Relaxed structures from a DFT study of Ga(tBu)3 adsorbed on bare Cu(111)

They can include metastable forms and reference structures, such as a clean host or a free molecule. Learned potentials proposed many of the starting structures, and made any amorphous part.

A slab (C12Cu108GaH27), relaxed in r2SCAN+rVV10 with the first 54 atoms held:
148
Lattice="13.0813 0 0 -6.5407 11.3288 0 0 0 30" pbc="T T F"
Cu 2.907 0 5
Cu 7.267 0 5
Cu 11.628 0 5
Cu 0.727 1.259 5
Cu 5.087 1.259 5
Cu 9.448 1.259 5
Cu -1.454 2.518 5
Cu 2.907 2.518 5
Cu 7.267 2.518 5
Cu 0.727 3.776 5
Cu 5.087 3.776 5
Cu 9.448 3.776 5
Cu -1.454 5.035 5
Cu 2.907 5.035 5
Cu 7.267 5.035 5
Cu -3.634 6.294 5
Cu 0.727 6.294 5
Cu 5.087 6.294 5
Cu -1.454 7.553 5
Cu 2.907 7.553 5
Cu 7.267 7.553 5
Cu -3.634 8.811 5
Cu 0.727 8.811 5
Cu 5.087 8.811 5
Cu -5.814 10.07 5
Cu -1.454 10.07 5
Cu 2.907 10.07 5
Cu 1.454 0 7.056
Cu 5.814 0 7.056
Cu 10.174 0 7.056
Cu -0.727 1.259 7.056
Cu 3.634 1.259 7.056
Cu 7.994 1.259 7.056
Cu 1.454 2.518 7.056
Cu 5.814 2.518 7.056
Cu 10.174 2.518 7.056
Cu -0.727 3.776 7.056
Cu 3.634 3.776 7.056
Cu 7.994 3.776 7.056
Cu -2.907 5.035 7.056
Cu 1.454 5.035 7.056
Cu 5.814 5.035 7.056
Cu -0.727 6.294 7.056
Cu 3.634 6.294 7.056
Cu 7.994 6.294 7.056
Cu -2.907 7.553 7.056
Cu 1.454 7.553 7.056
Cu 5.814 7.553 7.056
Cu -5.087 8.811 7.056
Cu -0.727 8.811 7.056
Cu 3.634 8.811 7.056
Cu -2.907 10.07 7.056
Cu 1.454 10.07 7.056
Cu 5.814 10.07 7.056
Cu 2.172 1.246 9.104
Cu 6.533 1.243 9.097
Cu 10.894 1.247 9.102
Cu -0.007 2.501 9.098
Cu 4.355 2.504 9.1
Cu 8.714 2.504 9.104
Cu 2.171 3.763 9.102
Cu 6.533 3.763 9.098
Cu 10.891 3.762 9.098
Cu -0.006 5.024 9.098
Cu 4.355 5.021 9.098
Cu 8.713 5.021 9.101
Cu -2.187 6.279 9.102
Cu 2.172 6.28 9.102
Cu 6.532 6.283 9.097
Cu -0.008 7.538 9.104
Cu 4.354 7.538 9.097
Cu 8.712 7.542 9.097
Cu -2.189 8.799 9.1
Cu 2.172 8.798 9.098
Cu 6.53 8.796 9.096
Cu -4.368 10.057 9.098
Cu -0.009 10.058 9.098
Cu 4.351 10.054 9.097
Cu -2.186 11.316 9.097
Cu 2.172 11.313 9.099
Cu 6.533 11.315 9.102
Cu 0.714 1.236 11.136
Cu 5.075 1.237 11.14
Cu 9.436 1.232 11.136
Cu 2.901 2.501 11.136
Cu 7.247 2.493 11.13
Cu 11.618 2.503 11.141
Cu 0.71 3.755 11.138
Cu 5.077 3.756 11.142
Cu 9.434 3.759 11.136
Cu -1.463 5.011 11.138
Cu 2.903 5.012 11.132
Cu 7.247 5.019 11.13
Cu 0.718 6.274 11.138
Cu 5.074 6.275 11.14
Cu 9.434 6.282 11.13
Cu -1.471 7.536 11.136
Cu 2.902 7.537 11.131
Cu 7.254 7.531 11.139
Cu -3.647 8.792 11.142
Cu 0.717 8.799 11.132
Cu 5.076 8.791 11.14
Cu -1.463 10.05 11.141
Cu 2.894 10.048 11.141
Cu 7.256 10.04 11.129
Cu -3.638 11.303 11.131
Cu 0.714 11.309 11.14
Cu 5.069 11.302 11.13
H 0.75 1.338 13.169
H 9.499 3.64 13.171
H 0.565 6.226 13.188
H 10.396 1.355 13.784
H 2.259 3.251 13.814
H -1.859 6.578 13.818
C 0.578 1.097 14.234
C 9.374 3.886 14.241
H 12.683 0.615 14.304
H 9.443 4.971 14.333
H 1.751 5.594 14.336
C 0.846 6.197 14.256
H 1.347 0.358 14.505
H 8.351 3.581 14.505
H 1.095 7.233 14.531
C 10.19 1.631 14.827
Ga -0.763 3.722 14.781
C 2.112 2.927 14.852
C -1.512 6.608 14.858
H 9.144 1.357 15.031
H 2.871 2.159 15.06
C 0.713 2.357 15.077
C 10.399 3.124 15.071
C -0.321 5.68 15.087
H -1.228 7.649 15.073
H 10.82 1.009 15.466
H 2.327 3.779 15.501
H -2.362 6.365 15.499
C 0.569 1.958 16.555
C 10.127 3.427 16.554
C 0.084 5.75 16.569
H 1.367 1.252 16.826
H -0.382 1.461 16.757
H 9.117 3.087 16.821
H 10.174 4.497 16.771
H 0.988 5.172 16.777
H 0.295 6.792 16.846
H 0.655 2.814 17.231
H 10.825 2.915 17.222
H -0.706 5.395 17.238

A slab (C12Cu108GaH27), relaxed in r2SCAN+rVV10 with the first 54 atoms held:
148
Lattice="13.0813 0 0 -6.5407 11.3288 0 0 0 30" pbc="T T F"
Cu 2.907 0 5
Cu 7.267 0 5
Cu 11.628 0 5
Cu 0.727 1.259 5
Cu 5.087 1.259 5
Cu 9.448 1.259 5
Cu -1.454 2.518 5
Cu 2.907 2.518 5
Cu 7.267 2.518 5
Cu 0.727 3.776 5
Cu 5.087 3.776 5
Cu 9.448 3.776 5
Cu -1.454 5.035 5
Cu 2.907 5.035 5
Cu 7.267 5.035 5
Cu -3.634 6.294 5
Cu 0.727 6.294 5
Cu 5.087 6.294 5
Cu -1.454 7.553 5
Cu 2.907 7.553 5
Cu 7.267 7.553 5
Cu -3.634 8.811 5
Cu 0.727 8.811 5
Cu 5.087 8.811 5
Cu -5.814 10.07 5
Cu -1.454 10.07 5
Cu 2.907 10.07 5
Cu 1.454 0 7.056
Cu 5.814 0 7.056
Cu 10.174 0 7.056
Cu -0.727 1.259 7.056
Cu 3.634 1.259 7.056
Cu 7.994 1.259 7.056
Cu 1.454 2.518 7.056
Cu 5.814 2.518 7.056
Cu 10.174 2.518 7.056
Cu -0.727 3.776 7.056
Cu 3.634 3.776 7.056
Cu 7.994 3.776 7.056
Cu -2.907 5.035 7.056
Cu 1.454 5.035 7.056
Cu 5.814 5.035 7.056
Cu -0.727 6.294 7.056
Cu 3.634 6.294 7.056
Cu 7.994 6.294 7.056
Cu -2.907 7.553 7.056
Cu 1.454 7.553 7.056
Cu 5.814 7.553 7.056
Cu -5.087 8.811 7.056
Cu -0.727 8.811 7.056
Cu 3.634 8.811 7.056
Cu -2.907 10.07 7.056
Cu 1.454 10.07 7.056
Cu 5.814 10.07 7.056
Cu 2.172 1.248 9.1
Cu 6.533 1.245 9.103
Cu 10.895 1.245 9.098
Cu -0.01 2.503 9.097
Cu 4.351 2.506 9.098
Cu 8.713 2.504 9.098
Cu 2.172 3.763 9.099
Cu 6.532 3.764 9.097
Cu 10.892 3.761 9.099
Cu -0.008 5.023 9.104
Cu 4.355 5.022 9.097
Cu 8.712 5.019 9.097
Cu -2.187 6.282 9.103
Cu 2.172 6.281 9.102
Cu 6.533 6.278 9.097
Cu -0.007 7.537 9.098
Cu 4.356 7.54 9.098
Cu 8.714 7.54 9.103
Cu -2.19 8.798 9.099
Cu 2.171 8.799 9.103
Cu 6.533 8.798 9.099
Cu -4.367 10.057 9.104
Cu -0.006 10.059 9.098
Cu 4.355 10.057 9.1
Cu -2.187 11.314 9.103
Cu 2.172 11.315 9.104
Cu 6.533 11.318 9.097
Cu 0.714 1.238 11.14
Cu 5.07 1.245 11.133
Cu 9.443 1.244 11.132
Cu 2.895 2.499 11.142
Cu 7.257 2.506 11.132
Cu 11.618 2.498 11.14
Cu 0.716 3.748 11.132
Cu 5.077 3.757 11.14
Cu 9.435 3.755 11.141
Cu -1.471 5.012 11.137
Cu 2.903 5.01 11.131
Cu 7.255 5.016 11.14
Cu 0.717 6.274 11.139
Cu 5.075 6.272 11.139
Cu 9.434 6.266 11.132
Cu -1.462 7.537 11.14
Cu 2.903 7.535 11.131
Cu 7.248 7.528 11.131
Cu -3.647 8.79 11.139
Cu 0.71 8.792 11.139
Cu 5.077 8.791 11.142
Cu -1.462 10.046 11.139
Cu 2.901 10.047 11.137
Cu 7.248 10.054 11.132
Cu -3.645 11.316 11.136
Cu 0.715 11.311 11.139
Cu 5.075 11.311 11.141
H 0.565 6.312 13.195
H -3.543 8.908 13.193
H 0.761 11.166 13.198
H -1.867 5.958 13.829
H 2.279 9.236 13.835
H -2.633 11.188 13.831
C 7.16 0.077 14.268
C 0.841 6.311 14.266
C -3.682 8.666 14.263
H 6.195 0.577 14.36
H 1.757 6.896 14.362
H -3.634 7.58 14.356
H 7.949 0.799 14.524
H 1.071 5.265 14.519
H -4.703 8.989 14.516
Ga -0.741 8.794 14.813
C -1.52 5.918 14.869
C 2.139 9.557 14.875
C -2.843 10.906 14.871
H -1.247 4.872 15.076
C -0.319 6.831 15.104
C -2.653 9.409 15.103
C 0.747 10.141 15.107
H 2.907 10.317 15.083
H -3.885 11.192 15.077
H 4.335 0.187 15.515
H -2.368 6.165 15.512
H 2.347 8.7 15.519
C 0.085 6.749 16.586
C -2.927 9.098 16.584
C 0.613 10.533 16.588
H 0.992 7.321 16.798
H -2.886 8.026 16.794
H -0.336 11.033 16.798
H 0.291 5.704 16.856
H -3.936 9.442 16.854
H 1.415 11.234 16.86
H -0.703 7.104 17.256
H -2.226 9.601 17.255
H 0.698 9.673 17.259

A slab (C12Cu108GaH27), relaxed in r2SCAN+rVV10 with the first 54 atoms held:
148
Lattice="13.0813 0 0 -6.5407 11.3288 0 0 0 30" pbc="T T F"
Cu 2.907 0 5
Cu 7.267 0 5
Cu 11.628 0 5
Cu 0.727 1.259 5
Cu 5.087 1.259 5
Cu 9.448 1.259 5
Cu -1.454 2.518 5
Cu 2.907 2.518 5
Cu 7.267 2.518 5
Cu 0.727 3.776 5
Cu 5.087 3.776 5
Cu 9.448 3.776 5
Cu -1.454 5.035 5
Cu 2.907 5.035 5
Cu 7.267 5.035 5
Cu -3.634 6.294 5
Cu 0.727 6.294 5
Cu 5.087 6.294 5
Cu -1.454 7.553 5
Cu 2.907 7.553 5
Cu 7.267 7.553 5
Cu -3.634 8.811 5
Cu 0.727 8.811 5
Cu 5.087 8.811 5
Cu -5.814 10.07 5
Cu -1.454 10.07 5
Cu 2.907 10.07 5
Cu 1.454 0 7.056
Cu 5.814 0 7.056
Cu 10.174 0 7.056
Cu -0.727 1.259 7.056
Cu 3.634 1.259 7.056
Cu 7.994 1.259 7.056
Cu 1.454 2.518 7.056
Cu 5.814 2.518 7.056
Cu 10.174 2.518 7.056
Cu -0.727 3.776 7.056
Cu 3.634 3.776 7.056
Cu 7.994 3.776 7.056
Cu -2.907 5.035 7.056
Cu 1.454 5.035 7.056
Cu 5.814 5.035 7.056
Cu -0.727 6.294 7.056
Cu 3.634 6.294 7.056
Cu 7.994 6.294 7.056
Cu -2.907 7.553 7.056
Cu 1.454 7.553 7.056
Cu 5.814 7.553 7.056
Cu -5.087 8.811 7.056
Cu -0.727 8.811 7.056
Cu 3.634 8.811 7.056
Cu -2.907 10.07 7.056
Cu 1.454 10.07 7.056
Cu 5.814 10.07 7.056
Cu 2.175 1.246 9.097
Cu 6.532 1.244 9.099
Cu 10.893 1.247 9.103
Cu -0.009 2.504 9.102
Cu 4.354 2.504 9.1
Cu 8.712 2.504 9.099
Cu 2.173 3.762 9.1
Cu 6.532 3.76 9.097
Cu 10.894 3.762 9.104
Cu -0.008 5.023 9.104
Cu 4.355 5.021 9.097
Cu 8.714 5.023 9.102
Cu -2.188 6.28 9.105
Cu 2.171 6.279 9.104
Cu 6.534 6.281 9.097
Cu -0.007 7.538 9.102
Cu 4.356 7.539 9.096
Cu 8.715 7.538 9.104
Cu -2.187 8.799 9.1
Cu 2.173 8.797 9.097
Cu 6.532 8.801 9.096
Cu -4.368 10.059 9.098
Cu -0.01 10.059 9.097
Cu 4.35 10.054 9.095
Cu -2.188 11.316 9.1
Cu 2.171 11.313 9.097
Cu 6.532 11.316 9.097
Cu 0.724 1.231 11.125
Cu 5.076 1.238 11.141
Cu 9.429 1.232 11.132
Cu 2.899 2.495 11.137
Cu 7.253 2.495 11.137
Cu 11.615 2.499 11.143
Cu 9.435 3.749 11.138
Cu 0.721 3.757 11.137
Cu 5.075 3.753 11.141
Cu 2.904 5.011 11.133
Cu 7.245 5.011 11.124
Cu 0.714 6.271 11.143
Cu 5.074 6.274 11.139
Cu 9.438 6.274 11.143
Cu -1.469 7.536 11.139
Cu 2.904 7.537 11.127
Cu 7.247 7.538 11.127
Cu -3.647 8.799 11.134
Cu 0.717 8.802 11.126
Cu 5.075 8.791 11.141
Cu 7.256 10.049 11.138
Cu -1.465 10.053 11.138
Cu 2.895 10.051 11.139
Cu -3.643 11.309 11.142
Cu 0.713 11.31 11.141
Cu 5.075 11.298 11.126
Cu -1.465 5.014 11.155
H -1.05 2.187 13.175
H 9.003 6.001 13.176
H 0.719 6.719 13.182
H 1.109 3.363 13.805
H 8.935 3.53 13.783
H -1.382 7.997 13.806
C 11.805 2.029 14.246
C 8.97 6.261 14.25
H 10.722 1.956 14.342
H 1.569 5.694 14.347
C 0.967 6.598 14.253
H -3.636 7.236 14.363
H 12.238 1.048 14.497
H 7.902 6.37 14.495
H 1.6 7.461 14.509
C 0.859 3.113 14.844
C 8.84 3.864 14.825
Ga -1.475 4.96 14.796
C -1.041 7.905 14.846
H 1.26 2.107 15.036
H 7.767 4.017 15.014
H -0.371 8.755 15.039
C -0.648 3.132 15.086
C 9.609 5.158 15.08
C -0.305 6.59 15.089
H 9.171 3.045 15.467
H 1.397 3.808 15.492
H -1.913 8.023 15.492
C -0.92 2.821 16.567
C 9.473 5.534 16.565
C 0.094 6.509 16.571
H -0.458 1.86 16.835
H 11.093 2.736 16.78
H 0.7 5.625 16.786
H 8.409 5.616 16.83
H -3.147 6.499 16.789
H 0.697 7.388 16.841
H -0.5 3.577 17.238
H 9.913 4.785 17.23
H -0.772 6.496 17.239

A slab (C12Cu108GaH27), relaxed in r2SCAN+rVV10 with the first 54 atoms held:
148
Lattice="13.0813 0 0 -6.5407 11.3288 0 0 0 30" pbc="T T F"
Cu 2.907 0 5
Cu 7.267 0 5
Cu 11.628 0 5
Cu 0.727 1.259 5
Cu 5.087 1.259 5
Cu 9.448 1.259 5
Cu -1.454 2.518 5
Cu 2.907 2.518 5
Cu 7.267 2.518 5
Cu 0.727 3.776 5
Cu 5.087 3.776 5
Cu 9.448 3.776 5
Cu -1.454 5.035 5
Cu 2.907 5.035 5
Cu 7.267 5.035 5
Cu -3.634 6.294 5
Cu 0.727 6.294 5
Cu 5.087 6.294 5
Cu -1.454 7.553 5
Cu 2.907 7.553 5
Cu 7.267 7.553 5
Cu -3.634 8.811 5
Cu 0.727 8.811 5
Cu 5.087 8.811 5
Cu -5.814 10.07 5
Cu -1.454 10.07 5
Cu 2.907 10.07 5
Cu 1.454 0 7.056
Cu 5.814 0 7.056
Cu 10.174 0 7.056
Cu -0.727 1.259 7.056
Cu 3.634 1.259 7.056
Cu 7.994 1.259 7.056
Cu 1.454 2.518 7.056
Cu 5.814 2.518 7.056
Cu 10.174 2.518 7.056
Cu -0.727 3.776 7.056
Cu 3.634 3.776 7.056
Cu 7.994 3.776 7.056
Cu -2.907 5.035 7.056
Cu 1.454 5.035 7.056
Cu 5.814 5.035 7.056
Cu -0.727 6.294 7.056
Cu 3.634 6.294 7.056
Cu 7.994 6.294 7.056
Cu -2.907 7.553 7.056
Cu 1.454 7.553 7.056
Cu 5.814 7.553 7.056
Cu -5.087 8.811 7.056
Cu -0.727 8.811 7.056
Cu 3.634 8.811 7.056
Cu -2.907 10.07 7.056
Cu 1.454 10.07 7.056
Cu 5.814 10.07 7.056
Cu 2.173 1.246 9.103
Cu 6.536 1.246 9.097
Cu 10.893 1.244 9.099
Cu -0.007 2.506 9.102
Cu 4.353 2.505 9.104
Cu 8.714 2.502 9.098
Cu 2.174 3.761 9.099
Cu 6.536 3.763 9.099
Cu 10.895 3.763 9.104
Cu -0.009 5.022 9.098
Cu 4.351 5.022 9.102
Cu 8.714 5.022 9.098
Cu -2.187 6.28 9.102
Cu 2.175 6.283 9.098
Cu 6.536 6.28 9.098
Cu -0.006 7.538 9.102
Cu 4.353 7.539 9.102
Cu 8.713 7.541 9.097
Cu -2.189 8.801 9.098
Cu 2.173 8.798 9.104
Cu 6.536 8.798 9.097
Cu -4.37 10.055 9.097
Cu -0.008 10.058 9.1
Cu 4.353 10.057 9.098
Cu -2.188 11.316 9.098
Cu 2.172 11.317 9.098
Cu 6.532 11.313 9.097
Cu 0.711 1.233 11.133
Cu 5.084 1.233 11.13
Cu 9.437 1.24 11.141
Cu 2.895 2.496 11.139
Cu 7.257 2.496 11.139
Cu 11.617 2.491 11.136
Cu 0.719 3.76 11.139
Cu 5.083 3.761 11.135
Cu 9.43 3.753 11.133
Cu -1.466 5.017 11.138
Cu 2.89 5.016 11.14
Cu 7.259 5.016 11.142
Cu 0.72 6.271 11.138
Cu 5.085 6.272 11.131
Cu 9.43 6.278 11.132
Cu -1.466 7.541 11.13
Cu 2.899 7.534 11.138
Cu 7.256 7.534 11.14
Cu -3.646 8.79 11.14
Cu 0.711 8.795 11.138
Cu 5.085 8.798 11.13
Cu -1.465 10.051 11.142
Cu 2.898 10.059 11.132
Cu 7.258 10.05 11.14
Cu -3.644 11.3 11.13
Cu 0.718 11.309 11.141
Cu 5.076 11.308 11.141
H 3.054 2.643 13.182
H -1.25 4.931 13.192
H 2.878 7.515 13.192
H -0.35 2.643 13.817
H 4.582 4.559 13.81
H 0.453 7.872 13.829
H 1.936 1.915 14.342
C 2.906 2.405 14.252
C -1.38 5.171 14.264
H 4.068 6.906 14.345
C 3.157 7.501 14.261
H -1.321 6.256 14.358
H 3.687 1.673 14.509
H -2.401 4.858 14.526
H 3.4 8.542 14.523
Ga 1.564 5.025 14.801
C -0.552 2.923 14.858
C 4.443 4.24 14.851
C 0.801 7.907 14.869
H 11.486 2.645 15.069
H 5.205 3.474 15.057
C 3.047 3.668 15.089
C -0.349 4.418 15.095
C 1.996 6.985 15.099
H 1.081 8.949 15.079
H 0.084 2.307 15.498
H 4.661 5.097 15.493
H -0.048 7.663 15.512
C 2.916 3.277 16.57
C -0.615 4.726 16.578
C 2.405 7.061 16.58
H 3.715 2.571 16.838
H 1.965 2.783 16.784
H -0.568 5.797 16.791
H 3.311 6.486 16.787
H -1.623 4.385 16.852
H 2.613 8.104 16.853
H 3.01 4.136 17.241
H 0.088 4.218 17.244
H 1.618 6.705 17.251

A slab (C12Cu108GaH27), relaxed in rev-vdW-DF2 with the first 54 atoms held:
148
Lattice="13.2553 0 0 -6.6277 11.4794 0 0 0 30.399" pbc="T T F"
Cu 2.946 0 5.066
Cu 7.364 0 5.066
Cu 11.783 0 5.066
Cu 0.737 1.276 5.066
Cu 5.155 1.276 5.066
Cu 9.574 1.276 5.066
Cu -1.473 2.551 5.066
Cu 2.946 2.551 5.066
Cu 7.364 2.551 5.066
Cu 0.737 3.826 5.066
Cu 5.155 3.826 5.066
Cu 9.574 3.826 5.066
Cu -1.473 5.102 5.066
Cu 2.946 5.102 5.066
Cu 7.364 5.102 5.066
Cu -3.682 6.378 5.066
Cu 0.737 6.378 5.066
Cu 5.155 6.378 5.066
Cu -1.473 7.654 5.066
Cu 2.946 7.654 5.066
Cu 7.364 7.654 5.066
Cu -3.682 8.928 5.066
Cu 0.737 8.928 5.066
Cu 5.155 8.928 5.066
Cu -5.891 10.204 5.066
Cu -1.473 10.204 5.066
Cu 2.946 10.204 5.066
Cu 1.473 0 7.15
Cu 5.891 0 7.15
Cu 10.309 0 7.15
Cu -0.737 1.276 7.15
Cu 3.682 1.276 7.15
Cu 8.1 1.276 7.15
Cu 1.473 2.551 7.15
Cu 5.891 2.551 7.15
Cu 10.309 2.551 7.15
Cu -0.737 3.826 7.15
Cu 3.682 3.826 7.15
Cu 8.1 3.826 7.15
Cu -2.946 5.102 7.15
Cu 1.473 5.102 7.15
Cu 5.891 5.102 7.15
Cu -0.737 6.378 7.15
Cu 3.682 6.378 7.15
Cu 8.1 6.378 7.15
Cu -2.946 7.654 7.15
Cu 1.473 7.654 7.15
Cu 5.891 7.654 7.15
Cu -5.155 8.928 7.15
Cu -0.737 8.928 7.15
Cu 3.682 8.928 7.15
Cu -2.946 10.204 7.15
Cu 1.473 10.204 7.15
Cu 5.891 10.204 7.15
Cu 2.199 1.258 9.22
Cu 6.617 1.257 9.221
Cu 11.037 1.257 9.218
Cu -0.012 2.531 9.217
Cu 4.407 2.535 9.218
Cu 8.827 2.532 9.218
Cu 2.199 3.808 9.218
Cu 6.617 3.808 9.218
Cu 11.035 3.807 9.219
Cu -0.01 5.083 9.222
Cu 4.411 5.084 9.217
Cu 8.826 5.08 9.217
Cu -2.218 6.359 9.22
Cu 2.199 6.359 9.22
Cu 6.618 6.357 9.217
Cu -0.009 7.633 9.215
Cu 4.412 7.635 9.217
Cu 8.827 7.634 9.22
Cu -2.221 8.909 9.216
Cu 2.199 8.911 9.219
Cu 6.618 8.911 9.218
Cu -4.428 10.186 9.222
Cu -0.009 10.188 9.216
Cu 4.41 10.186 9.219
Cu -2.219 11.461 9.22
Cu 2.199 11.461 9.222
Cu 6.617 11.462 9.218
Cu 0.721 1.246 11.291
Cu 9.561 1.25 11.286
Cu 5.135 1.251 11.282
Cu 2.93 2.522 11.292
Cu 7.35 2.527 11.284
Cu 11.768 2.522 11.29
Cu 0.721 3.792 11.282
Cu 5.141 3.798 11.291
Cu 9.557 3.796 11.291
Cu -1.491 5.072 11.289
Cu 2.937 5.069 11.279
Cu 7.349 5.074 11.29
Cu 0.722 6.349 11.285
Cu 5.139 6.348 11.289
Cu 9.557 6.341 11.278
Cu -1.483 7.627 11.286
Cu 2.937 7.628 11.279
Cu 7.343 7.622 11.281
Cu -3.697 8.899 11.284
Cu 0.718 8.899 11.284
Cu 5.141 8.9 11.291
Cu -1.489 10.172 11.284
Cu 2.933 10.174 11.287
Cu 7.345 10.177 11.286
Cu -3.697 11.453 11.289
Cu 0.721 11.451 11.286
Cu 5.139 11.452 11.291
H 0.823 6.422 13.464
H -3.457 8.536 13.477
H 0.501 11.172 13.488
H -1.591 5.779 14.093
H 2.257 9.389 14.105
H -2.79 10.929 14.144
C 1.079 6.36 14.544
C -3.625 8.32 14.553
C 0.417 11.411 14.57
H 6.05 0.371 14.726
H 1.379 5.309 14.731
H 1.96 6.997 14.702
H -3.508 7.235 14.684
H 7.801 0.716 14.777
H -4.684 8.577 14.762
C -1.245 5.739 15.142
Ga -0.708 8.689 15.169
C 2.115 9.701 15.155
C -2.992 10.631 15.188
H -0.885 4.706 15.324
H 2.828 10.529 15.346
C -0.119 6.74 15.411
C -2.688 9.15 15.43
C 0.684 10.172 15.425
H -4.065 10.833 15.38
H -2.119 5.899 15.791
H 2.413 8.861 15.8
H -2.412 11.295 15.847
C 0.296 6.645 16.892
C -2.968 8.813 16.906
C 0.554 10.562 16.909
H 0.614 5.609 17.125
H 1.145 7.304 17.132
H -2.823 7.744 17.126
H -4.021 9.054 17.152
H -0.442 10.963 17.151
H 1.29 11.354 17.153
H -0.531 6.889 17.578
H -2.335 9.392 17.599
H 0.755 9.716 17.586

A slab (C12Cu108GaH27), relaxed in vdW-DF2 with the first 54 atoms held:
148
Lattice="13.7917 0 0 -6.8958 11.9439 0 0 0 31.629" pbc="T T F"
Cu 3.065 0 5.271
Cu 7.662 0 5.271
Cu 12.259 0 5.271
Cu 0.766 1.327 5.271
Cu 5.363 1.327 5.271
Cu 9.961 1.327 5.271
Cu -1.533 2.655 5.271
Cu 3.065 2.655 5.271
Cu 7.662 2.655 5.271
Cu 0.767 3.981 5.271
Cu 5.363 3.981 5.271
Cu 9.961 3.981 5.271
Cu -1.533 5.308 5.271
Cu 3.065 5.308 5.271
Cu 7.662 5.308 5.271
Cu -3.831 6.636 5.271
Cu 0.766 6.636 5.271
Cu 5.363 6.636 5.271
Cu -1.533 7.963 5.271
Cu 3.065 7.963 5.271
Cu 7.662 7.963 5.271
Cu -3.831 9.289 5.271
Cu 0.767 9.289 5.271
Cu 5.363 9.289 5.271
Cu -6.13 10.617 5.271
Cu -1.533 10.617 5.271
Cu 3.065 10.617 5.271
Cu 1.533 0 7.439
Cu 6.13 0 7.439
Cu 10.726 0 7.439
Cu -0.766 1.327 7.439
Cu 3.831 1.327 7.439
Cu 8.428 1.327 7.439
Cu 1.533 2.655 7.439
Cu 6.13 2.655 7.439
Cu 10.726 2.655 7.439
Cu -0.766 3.981 7.439
Cu 3.831 3.981 7.439
Cu 8.428 3.981 7.439
Cu -3.065 5.308 7.439
Cu 1.533 5.308 7.439
Cu 6.13 5.308 7.439
Cu -0.767 6.636 7.439
Cu 3.831 6.636 7.439
Cu 8.428 6.636 7.439
Cu -3.065 7.963 7.439
Cu 1.533 7.963 7.439
Cu 6.13 7.963 7.439
Cu -5.363 9.289 7.439
Cu -0.767 9.289 7.439
Cu 3.831 9.289 7.439
Cu -3.065 10.617 7.439
Cu 1.533 10.617 7.439
Cu 6.13 10.617 7.439
Cu 2.281 1.3 9.59
Cu 6.879 1.3 9.59
Cu 11.477 1.298 9.59
Cu -0.018 2.624 9.589
Cu 4.579 2.628 9.589
Cu 9.178 2.625 9.59
Cu 2.282 3.953 9.589
Cu 6.879 3.953 9.59
Cu 11.475 3.95 9.59
Cu -0.017 5.278 9.59
Cu 4.582 5.28 9.589
Cu 9.176 5.276 9.588
Cu -2.315 6.606 9.588
Cu 2.284 6.607 9.589
Cu 6.879 6.605 9.589
Cu -0.015 7.933 9.582
Cu 4.584 7.935 9.589
Cu 9.177 7.933 9.589
Cu -2.317 9.261 9.582
Cu 2.284 9.262 9.588
Cu 6.879 9.262 9.589
Cu -4.615 10.59 9.591
Cu -0.016 10.59 9.583
Cu 4.583 10.588 9.59
Cu -2.316 11.917 9.588
Cu 2.284 11.915 9.591
Cu 6.879 11.917 9.59
Cu 5.335 1.286 11.744
Cu 7.637 2.613 11.749
Cu 0.741 3.935 11.746
Cu -1.562 5.264 11.747
Cu 3.043 5.264 11.746
Cu 0.741 6.594 11.738
Cu 9.935 6.587 11.741
Cu -1.555 7.923 11.738
Cu 3.044 7.922 11.744
Cu 7.634 7.918 11.745
Cu -3.855 9.247 11.738
Cu 0.738 9.246 11.739
Cu -1.557 10.571 11.739
Cu 3.042 10.571 11.748
Cu 7.635 10.576 11.748
Cu 0.741 11.9 11.74
Cu 0.741 1.283 11.753
Cu 9.937 1.284 11.75
Cu 3.039 2.612 11.754
Cu 12.235 2.612 11.753
Cu 5.339 3.938 11.752
Cu 9.935 3.936 11.754
Cu 7.637 5.266 11.752
Cu 5.338 6.592 11.752
Cu 5.34 9.247 11.754
Cu -3.855 11.904 11.75
Cu 5.338 11.902 11.753
H 0.609 6.788 14.206
H -3.619 9.097 14.212
H 0.449 11.558 14.253
H -1.88 6.235 14.799
H 2.148 9.666 14.861
H -2.842 11.477 14.924
C 0.835 6.664 15.273
C -3.828 8.894 15.27
C 0.411 11.803 15.322
H 1.073 5.599 15.424
H -3.773 7.813 15.413
H 6.35 0.347 15.512
H 8.101 0.6 15.507
H 1.74 7.237 15.484
H -4.87 9.201 15.452
C -1.551 6.143 15.839
C 2.045 9.991 15.902
H -1.258 5.093 15.995
Ga -0.864 9.105 15.953
C -3.081 11.187 15.952
H 2.804 10.77 16.075
H -4.135 11.451 16.127
C -0.361 7.076 16.156
C -2.87 9.676 16.192
C 0.636 10.552 16.197
H -2.414 6.336 16.481
H 2.299 9.144 16.544
H -2.478 11.803 16.624
C 0.032 6.913 17.649
C -3.204 9.343 17.671
C 0.553 10.958 17.694
H 0.3 5.866 17.855
H 0.898 7.526 17.918
H -3.113 8.274 17.885
H -4.241 9.632 17.895
H -0.415 11.398 17.95
H 1.322 11.71 17.921
H -0.789 7.174 18.325
H -2.561 9.884 18.374
H 0.726 10.109 18.364

The free adsorbate (C12GaH27), relaxed in rev-vdW-DF2:
40
C12GaH27
Ga -0.114 -0.162 0
C -0.974 2.332 1.099
C -1.331 0.848 1.288
C -2.808 0.628 0.942
C -1.118 0.475 2.757
H -1.134 2.678 0.066
H -1.609 2.96 1.754
H 0.074 2.546 1.368
H -3.105 -0.428 1.052
H -3.447 1.215 1.631
H -3.056 0.943 -0.08
H -1.756 1.113 3.4
H -0.079 0.622 3.086
H -1.394 -0.57 2.963
C -0.212 -1.198 -2.772
C -0.31 0.128 -2.009
C 0.867 1.036 -2.402
C -1.617 0.818 -2.407
H -1.032 -1.887 -2.511
H -0.285 -1.01 -3.862
H 0.737 -1.721 -2.595
H 0.821 2.017 -1.901
H 1.845 0.585 -2.172
H 0.848 1.229 -3.493
H -1.621 1.009 -3.498
H -2.498 0.198 -2.184
H -1.752 1.79 -1.909
C 2.429 -0.057 1.299
C 1.518 -1.151 0.722
C 2.293 -1.922 -0.349
C 1.124 -2.131 1.833
H 1.943 0.52 2.101
H 2.766 0.655 0.527
H 3.34 -0.514 1.735
H 1.702 -2.747 -0.775
H 3.202 -2.371 0.099
H 2.625 -1.28 -1.178
H 2.03 -2.628 2.234
H 0.458 -2.928 1.465
H 0.625 -1.637 2.677
